Relaxed crystal structures

AgAlTeSe (I212121), relaxed in r2SCAN:
{"group": "I2_12_12_1", "cell": {"a": 6.114, "b": 6.308, "c": 11.452}, "sites": [["Ag", "4c", 0, 0.25, 0.1125], ["Al", "4c", 0, 0.25, 0.6159], ["Te", "4a", 0.7306, 0, 0.25], ["Se", "4b", 0.25, 0.9585, 0]]}

AgAlTeSe (Cc), relaxed in r2SCAN:
{"group": "Cc", "cell": {"a": 8.746, "b": 8.757, "c": 7.336, "beta": 128.29}, "sites": [["Ag", "4a", 0.115, 0.8854, 0], ["Al", "4a", 0.6384, 0.8639, 0.0016], ["Se", "4a", 0.9894, 0.8566, 0.2513], ["Te", "4a", 0.0183, 0.3869, 0.2511]]}
